Relaxed structures from a DFT study of F at the Σ11 (332)[1-10] symmetric tilt grain boundary in bcc Mo

They can include metastable forms and reference structures, such as a clean host or a free molecule. Learned potentials proposed many of the starting structures, and made any amorphous part.

A periodic cell (FMo152), relaxed in r2SCAN with the first 24 atoms held:
153
Lattice="8.9117 5.225 0 -8.9117 5.225 0 0 0 25.9668" pbc="T T T"
Mo 0 1.098 0.653
Mo -4.456 6.323 0.653
Mo 0 6.323 0.653
Mo 4.456 6.323 0.653
Mo -6.684 4.911 0.96
Mo -2.228 4.911 0.96
Mo 2.228 4.911 0.96
Mo 6.684 4.911 0.96
Mo -4.456 3.46 1.868
Mo 0 3.46 1.868
Mo 4.456 3.46 1.868
Mo 0 8.685 1.868
Mo 0 0.848 24.099
Mo -4.456 6.073 24.099
Mo 0 6.073 24.099
Mo 4.456 6.073 24.099
Mo -2.228 2.299 25.007
Mo 2.228 2.299 25.007
Mo -2.228 7.524 25.007
Mo 2.228 7.524 25.007
Mo -4.456 3.711 25.314
Mo 0 3.711 25.314
Mo 4.456 3.711 25.314
Mo 0 8.936 25.314
Mo -2.228 2.029 2.444
Mo -2.228 7.254 2.444
Mo 2.227 7.255 2.44
Mo 2.228 2.031 2.451
Mo -0.001 0.586 3.141
Mo -4.454 5.812 3.142
Mo -0.001 5.812 3.143
Mo 4.457 5.812 3.143
Mo -6.683 4.403 3.775
Mo -2.228 4.403 3.775
Mo 2.228 4.405 3.771
Mo 6.685 4.403 3.775
Mo -4.458 2.97 4.479
Mo -0.002 2.97 4.482
Mo 4.457 2.97 4.481
Mo 0.001 8.195 4.479
Mo -2.223 1.549 5.127
Mo 2.23 1.551 5.121
Mo -2.228 6.774 5.128
Mo 2.23 6.771 5.124
Mo 0 0.119 5.807
Mo -4.453 5.344 5.806
Mo -0.002 5.342 5.804
Mo 4.46 5.343 5.806
Mo -2.224 3.914 6.474
Mo 2.231 3.92 6.475
Mo -2.23 9.14 6.474
Mo 2.23 9.141 6.466
Mo 0.007 2.491 7.143
Mo -4.456 7.715 7.143
Mo -0.008 7.712 7.136
Mo 4.471 7.711 7.136
Mo -6.681 6.293 7.822
Mo -2.231 6.283 7.826
Mo 2.23 6.301 7.806
Mo 6.692 6.283 7.825
Mo -4.437 4.86 8.465
Mo -0.001 4.866 8.48
Mo 4.464 4.867 8.481
Mo -0.012 10.085 8.466
Mo 2.231 8.595 9.091
Mo -2.209 3.414 9.167
Mo 2.232 3.491 9.154
Mo -2.238 8.641 9.167
Mo 0.007 2.021 9.818
Mo -4.455 7.248 9.818
Mo -0.016 7.216 9.79
Mo 4.477 7.217 9.79
Mo -6.678 5.975 10.417
Mo -2.236 5.782 10.543
Mo 6.699 5.781 10.547
Mo 2.23 5.841 10.556
Mo -4.365 4.336 11.08
Mo 0.01 4.346 11.087
Mo 4.455 4.347 11.089
Mo -0.081 9.56 11.081
F -6.678 4.012 11.203
Mo -2.219 2.917 12.003
Mo 2.231 2.929 12.013
Mo -2.23 8.143 12.006
Mo 0.034 1.494 12.341
Mo -4.487 6.718 12.342
Mo 0.001 6.706 12.315
Mo 4.454 6.709 12.313
Mo 2.226 7.96 12.921
Mo -0.014 4.144 13.629
Mo 4.468 4.144 13.63
Mo -4.468 4.149 13.656
Mo 0.01 9.374 13.657
Mo 6.698 5.55 13.981
Mo -2.244 5.55 13.989
Mo 2.228 5.532 14.061
Mo -6.685 5.636 14.086
Mo -0.017 1.789 14.862
Mo -4.442 7.012 14.863
Mo -0.022 6.989 14.87
Mo 4.476 6.988 14.869
Mo -2.237 3.199 15.453
Mo 2.226 3.205 15.458
Mo -2.221 8.424 15.452
Mo 2.228 8.405 15.514
Mo -4.449 4.642 16.169
Mo -0.005 4.64 16.153
Mo 4.461 4.64 16.152
Mo -0.008 9.87 16.17
Mo 2.227 6.039 16.806
Mo -6.686 6.052 16.797
Mo -2.232 6.05 16.798
Mo 6.685 6.051 16.799
Mo -0.005 2.259 17.494
Mo -4.45 7.484 17.492
Mo -0.002 7.481 17.504
Mo 4.458 7.48 17.503
Mo -2.228 3.681 18.147
Mo 2.226 3.675 18.148
Mo -2.229 8.906 18.146
Mo 2.227 8.906 18.164
Mo -4.456 5.111 18.828
Mo 0.001 5.106 18.822
Mo 4.455 5.105 18.823
Mo 0 10.336 18.828
Mo -2.228 1.308 19.495
Mo 2.227 1.316 19.495
Mo -2.231 6.533 19.494
Mo 2.228 6.53 19.501
Mo -4.452 2.732 20.165
Mo -0.002 2.735 20.164
Mo 4.456 2.736 20.163
Mo -0.006 7.957 20.165
Mo -6.684 4.161 20.84
Mo -2.227 4.162 20.839
Mo 2.227 4.165 20.842
Mo 6.683 4.162 20.839
Mo -0.001 0.359 21.486
Mo -4.458 5.583 21.486
Mo -0.003 5.584 21.486
Mo 4.455 5.583 21.486
Mo -2.227 1.791 22.194
Mo 2.229 1.791 22.192
Mo -2.229 7.015 22.193
Mo 2.228 7.018 22.193
Mo -4.456 3.199 22.826
Mo -0.001 3.2 22.825
Mo 4.455 3.199 22.825
Mo -0.002 8.425 22.826
Mo -6.685 4.646 23.527
Mo -2.229 4.644 23.522
Mo 2.227 4.644 23.521
Mo 6.684 4.644 23.522

A periodic cell (FMo152), relaxed in r2SCAN with the first 24 atoms held:
153
Lattice="8.9117 5.225 0 -8.9117 5.225 0 0 0 25.9668" pbc="T T T"
Mo 0 1.098 0.653
Mo -4.456 6.323 0.653
Mo 0 6.323 0.653
Mo 4.456 6.323 0.653
Mo -6.684 4.911 0.96
Mo -2.228 4.911 0.96
Mo 2.228 4.911 0.96
Mo 6.684 4.911 0.96
Mo -4.456 3.46 1.868
Mo 0 3.46 1.868
Mo 4.456 3.46 1.868
Mo 0 8.685 1.868
Mo 0 0.848 24.099
Mo -4.456 6.073 24.099
Mo 0 6.073 24.099
Mo 4.456 6.073 24.099
Mo -2.228 2.299 25.007
Mo 2.228 2.299 25.007
Mo -2.228 7.524 25.007
Mo 2.228 7.524 25.007
Mo -4.456 3.711 25.314
Mo 0 3.711 25.314
Mo 4.456 3.711 25.314
Mo 0 8.936 25.314
Mo -2.229 2.02 2.442
Mo 2.227 2.019 2.446
Mo -2.228 7.244 2.443
Mo 2.227 7.247 2.44
Mo -0.002 0.576 3.14
Mo -4.454 5.801 3.14
Mo -0.001 5.802 3.143
Mo 4.457 5.803 3.143
Mo -6.683 4.386 3.773
Mo -2.23 4.386 3.775
Mo 2.229 4.391 3.772
Mo 6.686 4.387 3.774
Mo -4.456 2.953 4.48
Mo 0 2.955 4.481
Mo 4.453 2.955 4.481
Mo -0.002 8.178 4.48
Mo -2.227 1.526 5.13
Mo 2.229 1.53 5.123
Mo 2.23 6.748 5.127
Mo -2.225 6.751 5.129
Mo 0 0.096 5.802
Mo -4.455 5.32 5.803
Mo 0.001 5.318 5.8
Mo 4.457 5.318 5.801
Mo -2.226 3.891 6.468
Mo 2.229 3.889 6.483
Mo -2.228 9.115 6.467
Mo 2.228 9.119 6.468
Mo -0.004 2.463 7.138
Mo -4.446 7.686 7.137
Mo 0.003 7.687 7.144
Mo 4.459 7.687 7.144
Mo -6.683 6.249 7.821
Mo -2.218 6.245 7.823
Mo 6.679 6.246 7.824
Mo 2.229 6.261 7.808
Mo -4.43 4.821 8.46
Mo -0.006 4.841 8.458
Mo 4.467 4.84 8.457
Mo -0.021 10.046 8.461
Mo 2.232 8.636 9.149
Mo -2.244 3.388 9.177
Mo 2.233 3.393 9.171
Mo -2.204 8.614 9.177
Mo -0.039 1.98 9.764
Mo -4.411 7.203 9.76
Mo -0.023 7.201 9.822
Mo 4.485 7.201 9.821
Mo -6.681 5.733 10.371
Mo 2.233 5.781 10.434
Mo -2.227 5.735 10.588
Mo 6.688 5.737 10.589
Mo -0.072 4.286 11.021
Mo 4.538 4.283 11.02
Mo -4.455 4.297 11.071
Mo 0.006 9.523 11.07
Mo 2.233 8.213 11.981
Mo 0.018 1.487 12.304
F 2.234 1.643 12.312
Mo 2.234 3.895 12.291
Mo 0.142 6.641 12.328
Mo 4.318 6.64 12.329
Mo -4.468 6.71 12.299
Mo -2.214 2.756 12.426
Mo -2.224 7.979 12.441
Mo -4.432 4.196 13.603
Mo -0.057 4.187 13.626
Mo 4.529 4.189 13.624
Mo -0.012 9.42 13.604
Mo -2.224 5.639 14.029
Mo 6.692 5.639 14.029
Mo -6.679 5.561 14.189
Mo 2.233 5.669 14.184
Mo -0.02 7.071 14.844
Mo 4.489 7.073 14.844
Mo -0.029 1.847 14.862
Mo -4.417 7.075 14.859
Mo -2.23 3.243 15.475
Mo 2.234 3.245 15.464
Mo -2.215 8.466 15.474
Mo 2.233 8.494 15.463
Mo -4.427 4.68 16.161
Mo -0.003 4.693 16.172
Mo 4.47 4.694 16.171
Mo -0.018 9.905 16.163
Mo -6.68 6.089 16.791
Mo -2.221 6.091 16.803
Mo 2.232 6.103 16.825
Mo 6.685 6.09 16.802
Mo 0.004 2.298 17.498
Mo -4.45 7.522 17.496
Mo 0.005 7.525 17.494
Mo 4.46 7.525 17.492
Mo 2.233 3.717 18.141
Mo 2.232 8.948 18.15
Mo -2.223 3.714 18.161
Mo -2.228 8.94 18.161
Mo -4.452 5.142 18.824
Mo -0.002 5.14 18.831
Mo 4.464 5.139 18.83
Mo 0.002 10.367 18.825
Mo -2.227 1.341 19.497
Mo 2.23 1.337 19.499
Mo -2.225 6.566 19.497
Mo 2.23 6.562 19.496
Mo -4.458 2.759 20.165
Mo 0.005 2.76 20.163
Mo 4.453 2.759 20.163
Mo 0.005 7.985 20.163
Mo -6.682 4.185 20.842
Mo -2.229 4.185 20.845
Mo 2.23 4.185 20.842
Mo 6.686 4.185 20.845
Mo -0.002 0.376 21.49
Mo -4.454 5.601 21.489
Mo -0.001 5.603 21.489
Mo 4.457 5.603 21.488
Mo -2.227 1.807 22.194
Mo 2.229 1.806 22.192
Mo -2.227 7.033 22.194
Mo 2.228 7.031 22.196
Mo -4.457 3.211 22.827
Mo 0 3.209 22.827
Mo 4.455 3.21 22.828
Mo 0 8.435 22.827
Mo -6.684 4.655 23.521
Mo -2.229 4.652 23.523
Mo 2.228 4.653 23.521
Mo 6.683 4.653 23.523

A periodic cell (FMo152), relaxed in r2SCAN with the first 24 atoms held:
153
Lattice="8.9117 5.225 0 -8.9117 5.225 0 0 0 25.9668" pbc="T T T"
Mo 0 1.098 0.653
Mo -4.456 6.323 0.653
Mo 0 6.323 0.653
Mo 4.456 6.323 0.653
Mo -6.684 4.911 0.96
Mo -2.228 4.911 0.96
Mo 2.228 4.911 0.96
Mo 6.684 4.911 0.96
Mo -4.456 3.46 1.868
Mo 0 3.46 1.868
Mo 4.456 3.46 1.868
Mo 0 8.685 1.868
Mo 0 0.848 24.099
Mo -4.456 6.073 24.099
Mo 0 6.073 24.099
Mo 4.456 6.073 24.099
Mo -2.228 2.299 25.007
Mo 2.228 2.299 25.007
Mo -2.228 7.524 25.007
Mo 2.228 7.524 25.007
Mo -4.456 3.711 25.314
Mo 0 3.711 25.314
Mo 4.456 3.711 25.314
Mo 0 8.936 25.314
Mo -2.229 2.005 2.442
Mo 2.228 2.006 2.439
Mo -2.229 7.231 2.44
Mo 2.227 7.233 2.434
Mo 0.001 0.56 3.146
Mo -4.457 5.785 3.147
Mo 0 5.785 3.146
Mo 4.456 5.785 3.147
Mo -6.683 4.363 3.775
Mo -2.225 4.364 3.779
Mo 2.228 4.367 3.772
Mo 6.682 4.364 3.779
Mo -4.457 2.924 4.48
Mo -0.002 2.924 4.481
Mo 4.457 2.925 4.481
Mo -0.003 8.149 4.478
Mo -2.231 1.489 5.135
Mo 2.229 1.489 5.128
Mo -2.222 6.713 5.134
Mo 2.23 6.718 5.136
Mo -0.008 0.051 5.8
Mo -4.446 5.276 5.8
Mo 0.006 5.279 5.805
Mo 4.452 5.278 5.805
Mo -2.223 3.84 6.481
Mo 2.228 3.848 6.479
Mo -2.231 9.065 6.482
Mo 2.228 9.085 6.466
Mo -0.01 2.405 7.138
Mo -4.441 7.63 7.136
Mo -0.001 7.635 7.151
Mo 4.462 7.635 7.152
Mo -6.683 6.141 7.761
Mo -2.212 6.177 7.824
Mo 2.229 6.25 7.82
Mo 6.671 6.178 7.824
Mo -4.439 4.746 8.455
Mo 0.007 4.769 8.478
Mo 4.453 4.77 8.479
Mo -0.016 9.97 8.455
Mo 2.231 3.481 9.101
Mo -2.213 3.301 9.204
Mo -2.238 8.526 9.203
Mo 2.229 8.579 9.228
Mo -0.086 1.853 9.777
Mo -4.367 7.08 9.774
Mo 0.005 7.082 9.776
Mo 4.454 7.083 9.776
F 2.228 1.502 9.89
Mo -2.221 5.649 10.608
Mo 2.23 5.638 10.633
Mo 6.683 5.649 10.612
Mo -4.424 4.153 10.982
Mo 0.023 4.182 11.017
Mo 4.437 4.181 11.017
Mo -0.025 9.377 10.983
Mo -6.679 5.343 11.579
Mo 0.03 1.486 12.328
Mo -4.476 6.712 12.326
Mo -0.009 6.693 12.3
Mo 4.472 6.692 12.299
Mo -2.204 2.847 12.579
Mo -2.238 8.075 12.592
Mo 2.235 8.077 12.677
Mo 2.234 2.972 12.754
Mo -4.444 4.279 13.547
Mo 0.002 9.503 13.548
Mo -0.006 4.297 13.558
Mo 4.478 4.296 13.558
Mo -2.236 5.704 14.099
Mo 2.234 5.724 14.116
Mo 6.705 5.706 14.098
Mo -6.677 5.698 14.183
Mo -0.006 1.919 14.839
Mo -4.437 7.142 14.839
Mo 0.002 7.143 14.815
Mo 4.468 7.143 14.812
Mo -2.223 3.316 15.458
Mo 2.235 3.318 15.471
Mo -2.22 8.54 15.458
Mo 2.235 8.531 15.473
Mo -4.448 4.74 16.164
Mo 0 4.745 16.157
Mo 4.469 4.746 16.156
Mo 0.005 9.966 16.165
Mo -6.678 6.153 16.828
Mo -2.221 6.153 16.803
Mo 2.233 6.151 16.807
Mo 6.688 6.153 16.803
Mo 0.004 2.354 17.497
Mo -4.449 7.579 17.497
Mo 0.005 7.574 17.487
Mo 4.462 7.573 17.487
Mo -2.224 3.763 18.153
Mo 2.233 3.771 18.155
Mo -2.224 8.988 18.152
Mo 2.232 8.986 18.16
Mo -4.447 5.182 18.826
Mo 0.003 5.186 18.826
Mo 4.461 5.186 18.825
Mo -0.002 10.407 18.826
Mo -2.227 1.379 19.498
Mo 2.23 1.377 19.5
Mo -2.225 6.603 19.498
Mo 2.23 6.607 19.5
Mo -4.453 2.79 20.163
Mo 0.001 2.791 20.162
Mo 4.459 2.79 20.162
Mo 0.001 8.015 20.162
Mo -6.682 4.216 20.842
Mo -2.226 4.214 20.842
Mo 2.23 4.214 20.841
Mo 6.685 4.214 20.842
Mo 0 0.4 21.489
Mo -4.456 5.625 21.49
Mo 0 5.625 21.488
Mo 4.456 5.625 21.487
Mo -2.226 1.826 22.192
Mo 2.229 1.828 22.194
Mo -2.227 7.051 22.192
Mo 2.229 7.05 22.192
Mo -4.455 3.224 22.826
Mo 0 3.224 22.827
Mo 4.456 3.224 22.826
Mo 0 8.449 22.826
Mo -6.684 4.661 23.523
Mo -2.228 4.663 23.521
Mo 2.227 4.663 23.521
Mo 6.683 4.663 23.522

A periodic cell (FMo152), relaxed in r2SCAN with the first 24 atoms held:
153
Lattice="8.9117 5.225 0 -8.9117 5.225 0 0 0 25.9668" pbc="T T T"
Mo 0 1.098 0.653
Mo -4.456 6.323 0.653
Mo 0 6.323 0.653
Mo 4.456 6.323 0.653
Mo -6.684 4.911 0.96
Mo -2.228 4.911 0.96
Mo 2.228 4.911 0.96
Mo 6.684 4.911 0.96
Mo -4.456 3.46 1.868
Mo 0 3.46 1.868
Mo 4.456 3.46 1.868
Mo 0 8.685 1.868
Mo 0 0.848 24.099
Mo -4.456 6.073 24.099
Mo 0 6.073 24.099
Mo 4.456 6.073 24.099
Mo -2.228 2.299 25.007
Mo 2.228 2.299 25.007
Mo -2.228 7.524 25.007
Mo 2.228 7.524 25.007
Mo -4.456 3.711 25.314
Mo 0 3.711 25.314
Mo 4.456 3.711 25.314
Mo 0 8.936 25.314
Mo -2.228 2.028 2.444
Mo 2.227 2.025 2.445
Mo -2.228 7.252 2.445
Mo 2.227 7.253 2.44
Mo -0.002 0.584 3.139
Mo -4.454 5.809 3.139
Mo -0.001 5.809 3.14
Mo 4.457 5.811 3.141
Mo -6.683 4.399 3.773
Mo -2.23 4.399 3.772
Mo 2.229 4.402 3.771
Mo 6.685 4.399 3.771
Mo -4.458 2.967 4.479
Mo 0.003 2.968 4.48
Mo 4.452 2.968 4.481
Mo 0.001 8.191 4.48
Mo -2.226 1.545 5.127
Mo 2.229 1.545 5.123
Mo -2.224 6.77 5.127
Mo 2.229 6.764 5.123
Mo -0.001 0.115 5.802
Mo -4.452 5.34 5.804
Mo -0.001 5.336 5.798
Mo 4.461 5.337 5.801
Mo -2.226 3.91 6.465
Mo 2.231 3.912 6.481
Mo -2.226 9.134 6.465
Mo 2.23 9.14 6.469
Mo 0 2.487 7.14
Mo -4.448 7.71 7.14
Mo 0.008 7.712 7.143
Mo 4.455 7.712 7.143
Mo -6.681 6.278 7.818
Mo -2.219 6.275 7.821
Mo 2.23 6.287 7.804
Mo 6.683 6.276 7.823
Mo -4.431 4.85 8.462
Mo -0.002 4.867 8.455
Mo 4.468 4.867 8.454
Mo -0.016 10.075 8.461
Mo -2.244 3.412 9.165
Mo 2.234 3.423 9.174
Mo -2.201 8.636 9.165
Mo 2.234 8.67 9.158
Mo -0.022 2.022 9.78
Mo -4.424 7.246 9.778
Mo -0.003 7.238 9.82
Mo 4.469 7.238 9.819
Mo -6.679 5.76 10.378
Mo 2.234 5.812 10.444
Mo -2.221 5.782 10.543
Mo 6.688 5.785 10.543
Mo -0.065 4.353 11.043
Mo 4.534 4.353 11.044
Mo -4.439 4.35 11.101
Mo -0.005 9.575 11.099
Mo -2.223 8.081 12.046
Mo 2.233 8.223 11.983
Mo -2.22 2.851 12.055
Mo -0.005 1.52 12.32
F 2.234 1.632 12.328
Mo 2.232 3.86 12.285
Mo -4.44 6.745 12.316
Mo 0.098 6.693 12.341
Mo 4.365 6.692 12.341
Mo -0.054 4.147 13.638
Mo 4.517 4.146 13.638
Mo -4.456 4.156 13.63
Mo 0.002 9.38 13.632
Mo -2.244 5.579 13.97
Mo 6.705 5.579 13.97
Mo 2.23 5.646 14.147
Mo -6.683 5.526 14.178
Mo -0.025 1.801 14.888
Mo -4.43 7.026 14.887
Mo -0.036 7.027 14.864
Mo 4.497 7.028 14.864
Mo -2.228 3.214 15.473
Mo 2.23 3.222 15.471
Mo -2.225 8.436 15.473
Mo 2.231 8.459 15.475
Mo -4.43 4.649 16.165
Mo -0.009 4.667 16.168
Mo 4.469 4.667 16.167
Mo -0.021 9.874 16.166
Mo -6.683 6.059 16.797
Mo -2.228 6.063 16.802
Mo 2.229 6.074 16.814
Mo 6.686 6.062 16.802
Mo 0.001 2.272 17.503
Mo -4.453 7.495 17.502
Mo 0.001 7.497 17.498
Mo 4.459 7.497 17.496
Mo 2.229 3.693 18.14
Mo -2.224 3.693 18.158
Mo -2.231 8.918 18.158
Mo 2.229 8.922 18.152
Mo -4.455 5.12 18.826
Mo -0.003 5.118 18.827
Mo 4.461 5.118 18.826
Mo 0.001 10.345 18.827
Mo -2.228 1.319 19.497
Mo 2.229 1.318 19.501
Mo -2.226 6.544 19.497
Mo 2.229 6.541 19.495
Mo -4.457 2.743 20.165
Mo 0.002 2.744 20.164
Mo 4.454 2.744 20.164
Mo 0.001 7.968 20.164
Mo -6.683 4.169 20.844
Mo -2.229 4.17 20.843
Mo 2.229 4.171 20.842
Mo 6.685 4.169 20.844
Mo -0.003 0.365 21.489
Mo -4.455 5.59 21.489
Mo -0.002 5.591 21.488
Mo 4.456 5.591 21.488
Mo -2.227 1.796 22.195
Mo 2.228 1.796 22.193
Mo -2.227 7.022 22.195
Mo 2.228 7.022 22.195
Mo -4.457 3.203 22.828
Mo -0.001 3.203 22.827
Mo 4.455 3.203 22.827
Mo -0.001 8.428 22.827
Mo -6.684 4.649 23.522
Mo -2.229 4.646 23.524
Mo 2.227 4.648 23.522
Mo 6.683 4.647 23.524

A periodic cell (FMo152), relaxed in r2SCAN with the first 24 atoms held:
153
Lattice="8.9117 5.225 0 -8.9117 5.225 0 0 0 25.9668" pbc="T T T"
Mo 0 1.098 0.653
Mo -4.456 6.323 0.653
Mo 0 6.323 0.653
Mo 4.456 6.323 0.653
Mo -6.684 4.911 0.96
Mo -2.228 4.911 0.96
Mo 2.228 4.911 0.96
Mo 6.684 4.911 0.96
Mo -4.456 3.46 1.868
Mo 0 3.46 1.868
Mo 4.456 3.46 1.868
Mo 0 8.685 1.868
Mo 0 0.848 24.099
Mo -4.456 6.073 24.099
Mo 0 6.073 24.099
Mo 4.456 6.073 24.099
Mo -2.228 2.299 25.007
Mo 2.228 2.299 25.007
Mo -2.228 7.524 25.007
Mo 2.228 7.524 25.007
Mo -4.456 3.711 25.314
Mo 0 3.711 25.314
Mo 4.456 3.711 25.314
Mo 0 8.936 25.314
Mo -2.232 1.996 2.438
Mo 2.225 2.001 2.44
Mo -2.232 7.226 2.439
Mo 2.225 7.226 2.443
Mo -0.003 0.554 3.15
Mo -0.005 5.781 3.148
Mo 4.448 5.779 3.149
Mo -4.462 5.779 3.151
Mo -6.689 4.356 3.784
Mo -2.233 4.355 3.778
Mo 2.222 4.351 3.777
Mo 6.678 4.353 3.781
Mo -4.465 2.916 4.482
Mo -0.011 2.913 4.479
Mo 4.449 2.912 4.482
Mo -0.01 8.141 4.48
Mo -2.24 1.476 5.132
Mo 2.221 1.473 5.141
Mo -2.233 6.702 5.136
Mo 2.219 6.708 5.141
Mo -0.009 0.039 5.813
Mo -4.467 5.264 5.813
Mo -0.007 5.268 5.804
Mo 4.441 5.263 5.805
Mo -2.244 3.828 6.483
Mo 2.217 3.828 6.476
Mo -2.237 9.05 6.487
Mo 2.215 9.05 6.487
Mo -0.017 2.394 7.129
Mo -4.462 7.612 7.139
Mo 4.441 7.615 7.147
Mo -0.007 7.623 7.151
Mo -6.697 6.176 7.846
Mo -2.235 6.169 7.829
Mo 2.213 6.182 7.836
Mo 6.655 6.158 7.816
Mo 4.432 4.737 8.473
Mo -4.488 4.751 8.486
Mo -0.01 4.759 8.471
Mo 0.006 9.983 8.486
Mo 2.215 3.358 9.123
Mo -2.238 3.293 9.152
Mo -2.253 8.526 9.18
Mo 2.225 8.513 9.242
Mo -0.125 1.859 9.708
Mo 4.452 7.03 9.761
Mo -4.426 7.066 9.755
Mo -0.013 7.078 9.763
Mo -2.194 5.637 10.62
Mo 6.655 5.611 10.632
Mo 2.21 5.617 10.675
F 1.689 2.051 10.954
Mo -4.36 4.096 10.993
Mo 4.424 4.144 10.998
Mo -0.082 4.235 10.999
Mo -0.079 9.363 10.989
Mo -6.575 5.223 11.116
Mo 0.043 1.511 12.329
Mo -4.412 6.742 12.303
Mo 0.035 6.735 12.308
Mo 4.475 6.706 12.299
Mo -2.183 2.845 12.63
Mo -2.198 8.123 12.615
Mo 2.257 8.135 12.621
Mo 2.306 3.048 12.86
Mo -4.438 4.336 13.524
Mo 4.507 4.335 13.546
Mo 0.052 9.58 13.524
Mo 0.036 4.342 13.551
Mo -6.641 5.748 14.138
Mo -2.202 5.734 14.09
Mo 6.73 5.745 14.1
Mo 2.26 5.762 14.129
Mo 0.023 1.956 14.824
Mo -4.407 7.175 14.827
Mo 0.028 7.187 14.811
Mo 4.485 7.181 14.806
Mo -2.201 3.351 15.447
Mo -2.188 8.575 15.45
Mo 2.271 3.357 15.49
Mo 2.257 8.576 15.459
Mo -4.425 4.775 16.147
Mo 0.031 10.004 16.149
Mo 0.023 4.778 16.158
Mo 4.492 4.779 16.157
Mo -6.657 6.183 16.811
Mo -2.2 6.183 16.799
Mo 2.253 6.187 16.809
Mo 6.709 6.186 16.802
Mo 0.021 2.379 17.495
Mo -4.426 7.603 17.492
Mo 0.025 7.604 17.484
Mo 4.48 7.604 17.481
Mo -2.208 3.789 18.147
Mo -2.205 9.014 18.145
Mo 2.249 3.791 18.155
Mo 2.249 9.015 18.15
Mo -4.435 5.207 18.818
Mo 0.017 5.21 18.824
Mo 4.475 5.209 18.824
Mo 0.016 10.431 18.819
Mo -2.215 1.398 19.496
Mo 2.244 1.399 19.499
Mo -2.211 6.624 19.495
Mo 2.244 6.628 19.497
Mo -4.443 2.809 20.158
Mo 0.011 2.808 20.159
Mo 4.472 2.808 20.16
Mo 0.013 8.035 20.158
Mo -6.672 4.231 20.839
Mo -2.217 4.229 20.837
Mo 2.24 4.23 20.839
Mo 6.696 4.229 20.838
Mo 0.008 0.413 21.486
Mo -4.447 5.637 21.487
Mo 0.008 5.638 21.486
Mo 4.464 5.638 21.486
Mo -2.221 1.836 22.189
Mo 2.234 1.837 22.19
Mo -2.221 7.061 22.191
Mo 2.235 7.061 22.19
Mo -4.45 3.232 22.825
Mo 0.005 3.231 22.826
Mo 4.461 3.231 22.826
Mo 0.005 8.456 22.826
Mo -6.681 4.668 23.519
Mo -2.226 4.668 23.52
Mo 2.23 4.669 23.52
Mo 6.686 4.669 23.518
